Relaxed surfaces of La3InTe6 (Pnnm)

Miller indices refer to the conventional cell with roughly a = 15.4 Å, b = 18.8 Å, c = 4.4 Å. A slab's termination, or an adsorbate's site, needn't be the most stable one. Unless it was free, the lattice is the bulk crystal's, which may come from another functional.

A (010) slab with O added as an adsorbate (8 In, 24 La, 1 O and 48 Te atoms), relaxed in r2SCAN+rVV10 with the first 66 atoms held:
81
Lattice="8.9265 0 0 0 15.5443 0 0 0 34.7127" pbc="T T F"
Te 2.167 12.974 6.888
Te 2.258 4.832 7.021
Te 6.77 13.102 7.022
Te 6.704 4.618 7.146
In 0.07 14.64 7.408
In 2.346 7.349 8.072
Te 8.671 8.16 8.423
Te 4.738 8.559 8.389
Te 4.448 1.228 8.643
Te 0.012 1.484 8.571
La 8.924 11.29 8.615
La 4.456 11.795 8.804
La 4.542 4.474 9.209
La 8.834 4.836 9.221
Te 2.232 10.603 10.677
Te 6.695 10.603 10.677
La 2.232 0.647 10.832
La 6.695 0.647 10.832
Te 2.232 6.044 11.322
Te 6.695 6.044 11.322
Te 0 13.816 11.355
Te 4.463 13.816 11.355
La 0 8.419 11.844
La 4.463 8.419 11.844
Te 0 2.831 11.999
Te 4.463 2.831 11.999
La 2.232 12.66 13.353
La 6.695 12.66 13.353
Te 2.232 9.52 13.949
Te 6.695 9.52 13.949
La 2.232 3.932 14.108
La 6.695 3.932 14.108
Te 2.232 0.373 14.151
Te 6.695 0.373 14.151
Te 0 6.327 14.494
Te 4.463 6.327 14.494
Te 0 12.592 15.753
Te 4.463 12.592 15.753
In 0 0 16.106
In 4.463 0 16.106
In 2.232 7.772 16.106
In 6.695 7.772 16.106
Te 0 2.952 16.459
Te 4.463 2.952 16.459
Te 0 9.217 17.719
Te 4.463 9.217 17.719
La 2.232 11.612 18.105
La 6.695 11.612 18.105
Te 2.232 15.171 18.061
Te 6.695 15.171 18.061
Te 2.232 6.024 18.264
Te 6.695 6.024 18.264
La 2.232 2.884 18.86
La 6.695 2.884 18.86
Te 0 12.713 20.213
Te 4.463 12.713 20.213
La 0 7.125 20.368
La 4.463 7.125 20.368
Te 0 1.729 20.858
Te 4.463 1.729 20.858
Te 2.232 9.501 20.891
Te 6.695 9.501 20.891
La 2.232 14.897 21.381
La 6.695 14.897 21.381
Te 2.232 4.941 21.536
Te 6.695 4.941 21.536
La 8.896 10.789 22.842
La 4.346 10.801 22.906
Te 4.479 13.984 23.526
La 8.718 4.118 23.831
Te 0.296 7.475 23.772
Te 4.136 7.533 23.824
La 4.949 4.389 24.032
Te 7.125 1.248 24.146
Te 0.573 13.802 24.106
In 6.701 8.264 24.314
In 4.496 0.855 24.756
O 6.894 4.651 24.815
Te 6.619 10.888 25.129
Te 1.99 11.577 25.075
Te 2.556 2.574 25.452

A (010) slab with O added as an adsorbate (8 In, 24 La, 1 O and 48 Te atoms), relaxed in r2SCAN+rVV10 with the first 66 atoms held:
81
Lattice="8.9265 0 0 0 15.5443 0 0 0 34.7127" pbc="T T F"
Te 2.167 12.974 6.888
Te 2.258 4.832 7.021
Te 6.77 13.102 7.022
Te 6.704 4.618 7.146
In 0.07 14.64 7.408
In 2.346 7.349 8.072
Te 8.671 8.16 8.423
Te 4.738 8.559 8.389
Te 4.448 1.228 8.643
Te 0.012 1.484 8.571
La 8.924 11.29 8.615
La 4.456 11.795 8.804
La 4.542 4.474 9.209
La 8.834 4.836 9.221
Te 2.232 10.603 10.677
Te 6.695 10.603 10.677
La 2.232 0.647 10.832
La 6.695 0.647 10.832
Te 2.232 6.044 11.322
Te 6.695 6.044 11.322
Te 0 13.816 11.355
Te 4.463 13.816 11.355
La 0 8.419 11.844
La 4.463 8.419 11.844
Te 0 2.831 11.999
Te 4.463 2.831 11.999
La 2.232 12.66 13.353
La 6.695 12.66 13.353
Te 2.232 9.52 13.949
Te 6.695 9.52 13.949
La 2.232 3.932 14.108
La 6.695 3.932 14.108
Te 2.232 0.373 14.151
Te 6.695 0.373 14.151
Te 0 6.327 14.494
Te 4.463 6.327 14.494
Te 0 12.592 15.753
Te 4.463 12.592 15.753
In 0 0 16.106
In 4.463 0 16.106
In 2.232 7.772 16.106
In 6.695 7.772 16.106
Te 0 2.952 16.459
Te 4.463 2.952 16.459
Te 0 9.217 17.719
Te 4.463 9.217 17.719
La 2.232 11.612 18.105
La 6.695 11.612 18.105
Te 2.232 15.171 18.061
Te 6.695 15.171 18.061
Te 2.232 6.024 18.264
Te 6.695 6.024 18.264
La 2.232 2.884 18.86
La 6.695 2.884 18.86
Te 0 12.713 20.213
Te 4.463 12.713 20.213
La 0 7.125 20.368
La 4.463 7.125 20.368
Te 0 1.729 20.858
Te 4.463 1.729 20.858
Te 2.232 9.501 20.891
Te 6.695 9.501 20.891
La 2.232 14.897 21.381
La 6.695 14.897 21.381
Te 2.232 4.941 21.536
Te 6.695 4.941 21.536
La 4.296 10.883 22.916
La 0.085 10.755 22.971
La 4.476 3.762 23.45
La 0.022 3.751 23.473
Te 4.473 14.059 23.527
Te 4.16 7.152 23.793
Te 0.229 7.26 23.795
O 2.197 11.248 23.837
Te 0.118 14.241 23.956
In 6.626 8.173 24.101
Te 6.714 1.734 24.324
Te 2.269 2.082 24.781
Te 6.57 10.72 25.136
Te 1.507 12.373 25.35
In 4.514 0.26 26.063

A (010) slab with S added as an adsorbate (8 In, 24 La, 1 S and 48 Te atoms), relaxed in r2SCAN+rVV10 with the first 66 atoms held:
81
Lattice="8.9265 0 0 0 15.5443 0 0 0 34.7127" pbc="T T F"
Te 2.167 12.974 6.888
Te 2.258 4.832 7.021
Te 6.77 13.102 7.022
Te 6.704 4.618 7.146
In 0.07 14.64 7.408
In 2.346 7.349 8.072
Te 8.671 8.16 8.423
Te 4.738 8.559 8.389
Te 4.448 1.228 8.643
Te 0.012 1.484 8.571
La 8.924 11.29 8.615
La 4.456 11.795 8.804
La 4.542 4.474 9.209
La 8.834 4.836 9.221
Te 2.232 10.603 10.677
Te 6.695 10.603 10.677
La 2.232 0.647 10.832
La 6.695 0.647 10.832
Te 2.232 6.044 11.322
Te 6.695 6.044 11.322
Te 0 13.816 11.355
Te 4.463 13.816 11.355
La 0 8.419 11.844
La 4.463 8.419 11.844
Te 0 2.831 11.999
Te 4.463 2.831 11.999
La 2.232 12.66 13.353
La 6.695 12.66 13.353
Te 2.232 9.52 13.949
Te 6.695 9.52 13.949
La 2.232 3.932 14.108
La 6.695 3.932 14.108
Te 2.232 0.373 14.151
Te 6.695 0.373 14.151
Te 0 6.327 14.494
Te 4.463 6.327 14.494
Te 0 12.592 15.753
Te 4.463 12.592 15.753
In 0 0 16.106
In 4.463 0 16.106
In 2.232 7.772 16.106
In 6.695 7.772 16.106
Te 0 2.952 16.459
Te 4.463 2.952 16.459
Te 0 9.217 17.719
Te 4.463 9.217 17.719
La 2.232 11.612 18.105
La 6.695 11.612 18.105
Te 2.232 15.171 18.061
Te 6.695 15.171 18.061
Te 2.232 6.024 18.264
Te 6.695 6.024 18.264
La 2.232 2.884 18.86
La 6.695 2.884 18.86
Te 0 12.713 20.213
Te 4.463 12.713 20.213
La 0 7.125 20.368
La 4.463 7.125 20.368
Te 0 1.729 20.858
Te 4.463 1.729 20.858
Te 2.232 9.501 20.891
Te 6.695 9.501 20.891
La 2.232 14.897 21.381
La 6.695 14.897 21.381
Te 2.232 4.941 21.536
Te 6.695 4.941 21.536
La 8.788 10.933 22.9
La 4.372 10.533 22.98
La 8.834 3.885 23.607
Te 4.305 7.349 23.622
Te 4.373 13.802 23.614
Te 0.11 14.028 23.602
La 4.708 4.207 23.817
Te 0.645 7.63 23.887
Te 6.754 1.524 24.184
In 6.856 7.681 24.717
In 4.225 0.685 24.786
Te 1.838 9.845 25.095
S 6.983 5.17 25.299
Te 6.576 10.419 25.3
Te 2.366 2.544 25.407

A (010) slab with S added as an adsorbate (8 In, 24 La, 1 S and 48 Te atoms), relaxed in r2SCAN+rVV10 with the first 66 atoms held:
81
Lattice="8.9265 0 0 0 15.5443 0 0 0 34.7127" pbc="T T F"
Te 2.167 12.974 6.888
Te 2.258 4.832 7.021
Te 6.77 13.102 7.022
Te 6.704 4.618 7.146
In 0.07 14.64 7.408
In 2.346 7.349 8.072
Te 8.671 8.16 8.423
Te 4.738 8.559 8.389
Te 4.448 1.228 8.643
Te 0.012 1.484 8.571
La 8.924 11.29 8.615
La 4.456 11.795 8.804
La 4.542 4.474 9.209
La 8.834 4.836 9.221
Te 2.232 10.603 10.677
Te 6.695 10.603 10.677
La 2.232 0.647 10.832
La 6.695 0.647 10.832
Te 2.232 6.044 11.322
Te 6.695 6.044 11.322
Te 0 13.816 11.355
Te 4.463 13.816 11.355
La 0 8.419 11.844
La 4.463 8.419 11.844
Te 0 2.831 11.999
Te 4.463 2.831 11.999
La 2.232 12.66 13.353
La 6.695 12.66 13.353
Te 2.232 9.52 13.949
Te 6.695 9.52 13.949
La 2.232 3.932 14.108
La 6.695 3.932 14.108
Te 2.232 0.373 14.151
Te 6.695 0.373 14.151
Te 0 6.327 14.494
Te 4.463 6.327 14.494
Te 0 12.592 15.753
Te 4.463 12.592 15.753
In 0 0 16.106
In 4.463 0 16.106
In 2.232 7.772 16.106
In 6.695 7.772 16.106
Te 0 2.952 16.459
Te 4.463 2.952 16.459
Te 0 9.217 17.719
Te 4.463 9.217 17.719
La 2.232 11.612 18.105
La 6.695 11.612 18.105
Te 2.232 15.171 18.061
Te 6.695 15.171 18.061
Te 2.232 6.024 18.264
Te 6.695 6.024 18.264
La 2.232 2.884 18.86
La 6.695 2.884 18.86
Te 0 12.713 20.213
Te 4.463 12.713 20.213
La 0 7.125 20.368
La 4.463 7.125 20.368
Te 0 1.729 20.858
Te 4.463 1.729 20.858
Te 2.232 9.501 20.891
Te 6.695 9.501 20.891
La 2.232 14.897 21.381
La 6.695 14.897 21.381
Te 2.232 4.941 21.536
Te 6.695 4.941 21.536
La 4.567 10.777 22.956
La 8.764 11.007 23.028
S 6.523 12.939 23.217
La 0.013 3.724 23.424
La 4.477 4.022 23.525
Te 4.208 7.211 23.795
In 4.296 0.402 23.914
Te 0.28 6.963 23.857
Te 0.429 14.03 24.017
Te 6.669 1.798 24.538
In 6.752 7.877 24.493
Te 3.089 13.271 24.531
Te 2.323 2.222 24.957
Te 2.258 10.602 25.172
Te 6.699 10.36 25.468

A (010) slab with S added as an adsorbate (8 In, 24 La, 1 S and 48 Te atoms), relaxed in r2SCAN+rVV10 with the first 66 atoms held:
81
Lattice="8.9265 0 0 0 15.5443 0 0 0 34.7127" pbc="T T F"
Te 2.167 12.974 6.888
Te 2.258 4.832 7.021
Te 6.77 13.102 7.022
Te 6.704 4.618 7.146
In 0.07 14.64 7.408
In 2.346 7.349 8.072
Te 8.671 8.16 8.423
Te 4.738 8.559 8.389
Te 4.448 1.228 8.643
Te 0.012 1.484 8.571
La 8.924 11.29 8.615
La 4.456 11.795 8.804
La 4.542 4.474 9.209
La 8.834 4.836 9.221
Te 2.232 10.603 10.677
Te 6.695 10.603 10.677
La 2.232 0.647 10.832
La 6.695 0.647 10.832
Te 2.232 6.044 11.322
Te 6.695 6.044 11.322
Te 0 13.816 11.355
Te 4.463 13.816 11.355
La 0 8.419 11.844
La 4.463 8.419 11.844
Te 0 2.831 11.999
Te 4.463 2.831 11.999
La 2.232 12.66 13.353
La 6.695 12.66 13.353
Te 2.232 9.52 13.949
Te 6.695 9.52 13.949
La 2.232 3.932 14.108
La 6.695 3.932 14.108
Te 2.232 0.373 14.151
Te 6.695 0.373 14.151
Te 0 6.327 14.494
Te 4.463 6.327 14.494
Te 0 12.592 15.753
Te 4.463 12.592 15.753
In 0 0 16.106
In 4.463 0 16.106
In 2.232 7.772 16.106
In 6.695 7.772 16.106
Te 0 2.952 16.459
Te 4.463 2.952 16.459
Te 0 9.217 17.719
Te 4.463 9.217 17.719
La 2.232 11.612 18.105
La 6.695 11.612 18.105
Te 2.232 15.171 18.061
Te 6.695 15.171 18.061
Te 2.232 6.024 18.264
Te 6.695 6.024 18.264
La 2.232 2.884 18.86
La 6.695 2.884 18.86
Te 0 12.713 20.213
Te 4.463 12.713 20.213
La 0 7.125 20.368
La 4.463 7.125 20.368
Te 0 1.729 20.858
Te 4.463 1.729 20.858
Te 2.232 9.501 20.891
Te 6.695 9.501 20.891
La 2.232 14.897 21.381
La 6.695 14.897 21.381
Te 2.232 4.941 21.536
Te 6.695 4.941 21.536
La 8.92 10.729 22.892
La 4.376 10.866 22.915
La 8.905 3.935 23.578
Te 0.254 7.348 23.742
Te 4.375 14.095 23.663
Te 4.074 7.7 23.807
Te 8.826 14.364 23.817
La 4.652 4.673 23.937
In 4.738 1.187 23.97
In 6.701 8.223 24.38
Te 7.479 1.211 24.615
Te 2.094 11.532 24.841
Te 2.631 2.493 25.133
Te 6.668 10.841 25.177
S 6.874 4.353 25.344

A (010) slab with S added as an adsorbate (8 In, 24 La, 1 S and 48 Te atoms, net moment 2 μB), relaxed in r2SCAN+rVV10 with the first 66 atoms held:
81
Lattice="8.9265 0 0 0 15.5443 0 0 0 34.7127" pbc="T T F"
Te 2.167 12.974 6.888
Te 2.258 4.832 7.021
Te 6.77 13.102 7.022
Te 6.704 4.618 7.146
In 0.07 14.64 7.408
In 2.346 7.349 8.072
Te 8.671 8.16 8.423
Te 4.738 8.559 8.389
Te 4.448 1.228 8.643
Te 0.012 1.484 8.571
La 8.924 11.29 8.615
La 4.456 11.795 8.804
La 4.542 4.474 9.209
La 8.834 4.836 9.221
Te 2.232 10.603 10.677
Te 6.695 10.603 10.677
La 2.232 0.647 10.832
La 6.695 0.647 10.832
Te 2.232 6.044 11.322
Te 6.695 6.044 11.322
Te 0 13.816 11.355
Te 4.463 13.816 11.355
La 0 8.419 11.844
La 4.463 8.419 11.844
Te 0 2.831 11.999
Te 4.463 2.831 11.999
La 2.232 12.66 13.353
La 6.695 12.66 13.353
Te 2.232 9.52 13.949
Te 6.695 9.52 13.949
La 2.232 3.932 14.108
La 6.695 3.932 14.108
Te 2.232 0.373 14.151
Te 6.695 0.373 14.151
Te 0 6.327 14.494
Te 4.463 6.327 14.494
Te 0 12.592 15.753
Te 4.463 12.592 15.753
In 0 0 16.106
In 4.463 0 16.106
In 2.232 7.772 16.106
In 6.695 7.772 16.106
Te 0 2.952 16.459
Te 4.463 2.952 16.459
Te 0 9.217 17.719
Te 4.463 9.217 17.719
La 2.232 11.612 18.105
La 6.695 11.612 18.105
Te 2.232 15.171 18.061
Te 6.695 15.171 18.061
Te 2.232 6.024 18.264
Te 6.695 6.024 18.264
La 2.232 2.884 18.86
La 6.695 2.884 18.86
Te 0 12.713 20.213
Te 4.463 12.713 20.213
La 0 7.125 20.368
La 4.463 7.125 20.368
Te 0 1.729 20.858
Te 4.463 1.729 20.858
Te 2.232 9.501 20.891
Te 6.695 9.501 20.891
La 2.232 14.897 21.381
La 6.695 14.897 21.381
Te 2.232 4.941 21.536
Te 6.695 4.941 21.536
La 4.412 10.678 22.929
La 8.92 10.917 22.926
La 4.553 3.773 23.477
La 8.873 3.824 23.511
Te 4.427 13.848 23.551
Te 8.804 14.107 23.611
Te 0.293 7.198 23.803
Te 4.237 7.181 23.783
In 6.729 8.104 24.321
Te 2.256 1.825 24.464
Te 6.941 1.47 24.658
Te 2.18 10.417 25.129
Te 6.674 10.699 25.19
S 6.651 3.872 25.343
In 4.33 0.231 25.642

A (010) slab with S added as an adsorbate (8 In, 24 La, 1 S and 48 Te atoms), relaxed in r2SCAN+rVV10 with the first 66 atoms held:
81
Lattice="8.9265 0 0 0 15.5443 0 0 0 34.7127" pbc="T T F"
Te 2.167 12.974 6.888
Te 2.258 4.832 7.021
Te 6.77 13.102 7.022
Te 6.704 4.618 7.146
In 0.07 14.64 7.408
In 2.346 7.349 8.072
Te 8.671 8.16 8.423
Te 4.738 8.559 8.389
Te 4.448 1.228 8.643
Te 0.012 1.484 8.571
La 8.924 11.29 8.615
La 4.456 11.795 8.804
La 4.542 4.474 9.209
La 8.834 4.836 9.221
Te 2.232 10.603 10.677
Te 6.695 10.603 10.677
La 2.232 0.647 10.832
La 6.695 0.647 10.832
Te 2.232 6.044 11.322
Te 6.695 6.044 11.322
Te 0 13.816 11.355
Te 4.463 13.816 11.355
La 0 8.419 11.844
La 4.463 8.419 11.844
Te 0 2.831 11.999
Te 4.463 2.831 11.999
La 2.232 12.66 13.353
La 6.695 12.66 13.353
Te 2.232 9.52 13.949
Te 6.695 9.52 13.949
La 2.232 3.932 14.108
La 6.695 3.932 14.108
Te 2.232 0.373 14.151
Te 6.695 0.373 14.151
Te 0 6.327 14.494
Te 4.463 6.327 14.494
Te 0 12.592 15.753
Te 4.463 12.592 15.753
In 0 0 16.106
In 4.463 0 16.106
In 2.232 7.772 16.106
In 6.695 7.772 16.106
Te 0 2.952 16.459
Te 4.463 2.952 16.459
Te 0 9.217 17.719
Te 4.463 9.217 17.719
La 2.232 11.612 18.105
La 6.695 11.612 18.105
Te 2.232 15.171 18.061
Te 6.695 15.171 18.061
Te 2.232 6.024 18.264
Te 6.695 6.024 18.264
La 2.232 2.884 18.86
La 6.695 2.884 18.86
Te 0 12.713 20.213
Te 4.463 12.713 20.213
La 0 7.125 20.368
La 4.463 7.125 20.368
Te 0 1.729 20.858
Te 4.463 1.729 20.858
Te 2.232 9.501 20.891
Te 6.695 9.501 20.891
La 2.232 14.897 21.381
La 6.695 14.897 21.381
Te 2.232 4.941 21.536
Te 6.695 4.941 21.536
La 0.032 10.773 22.854
La 4.433 10.773 22.855
La 0.1 3.979 23.635
La 4.363 3.978 23.633
Te 0.286 7.391 23.78
Te 4.178 7.39 23.782
Te 4.576 14.662 23.83
Te 8.816 14.664 23.83
In 6.695 8.241 24.215
Te 2.232 12.273 24.298
In 6.695 0.819 24.426
Te 2.229 1.997 24.9
Te 6.696 10.86 25.104
S 2.233 4.393 25.424
Te 6.695 3.169 25.771

A (010) slab (8 In, 24 La and 48 Te atoms), relaxed in r2SCAN+rVV10 with the first 66 atoms held:
80
Lattice="8.9265 0 0 0 15.5443 0 0 0 34.7127" pbc="T T F"
Te 2.167 12.974 6.888
Te 2.258 4.832 7.021
Te 6.77 13.102 7.022
Te 6.704 4.618 7.146
In 0.07 14.64 7.408
In 2.346 7.349 8.072
Te 8.671 8.16 8.423
Te 4.738 8.559 8.389
Te 4.448 1.228 8.643
Te 0.012 1.484 8.571
La 8.924 11.29 8.615
La 4.456 11.795 8.804
La 4.542 4.474 9.209
La 8.834 4.836 9.221
Te 2.232 10.603 10.677
Te 6.695 10.603 10.677
La 2.232 0.647 10.832
La 6.695 0.647 10.832
Te 2.232 6.044 11.322
Te 6.695 6.044 11.322
Te 0 13.816 11.355
Te 4.463 13.816 11.355
La 0 8.419 11.844
La 4.463 8.419 11.844
Te 0 2.831 11.999
Te 4.463 2.831 11.999
La 2.232 12.66 13.353
La 6.695 12.66 13.353
Te 2.232 9.52 13.949
Te 6.695 9.52 13.949
La 2.232 3.932 14.108
La 6.695 3.932 14.108
Te 2.232 0.373 14.151
Te 6.695 0.373 14.151
Te 0 6.327 14.494
Te 4.463 6.327 14.494
Te 0 12.592 15.753
Te 4.463 12.592 15.753
In 0 0 16.106
In 4.463 0 16.106
In 2.232 7.772 16.106
In 6.695 7.772 16.106
Te 0 2.952 16.459
Te 4.463 2.952 16.459
Te 0 9.217 17.719
Te 4.463 9.217 17.719
La 2.232 11.612 18.105
La 6.695 11.612 18.105
Te 2.232 15.171 18.061
Te 6.695 15.171 18.061
Te 2.232 6.024 18.264
Te 6.695 6.024 18.264
La 2.232 2.884 18.86
La 6.695 2.884 18.86
Te 0 12.713 20.213
Te 4.463 12.713 20.213
La 0 7.125 20.368
La 4.463 7.125 20.368
Te 0 1.729 20.858
Te 4.463 1.729 20.858
Te 2.232 9.501 20.891
Te 6.695 9.501 20.891
La 2.232 14.897 21.381
La 6.695 14.897 21.381
Te 2.232 4.941 21.536
Te 6.695 4.941 21.536
La 4.374 10.708 22.986
La 0.081 11.067 23.001
La 8.918 3.748 23.412
La 4.46 4.264 23.604
Te 4.475 14.059 23.644
Te 8.909 14.315 23.566
Te 0.269 6.982 23.821
Te 4.214 7.39 23.784
In 6.811 8.201 24.142
In 4.567 0.911 24.783
Te 2.308 2.413 25.149
Te 2.244 10.93 25.063
Te 6.723 10.717 25.189
Te 6.629 2.603 25.356
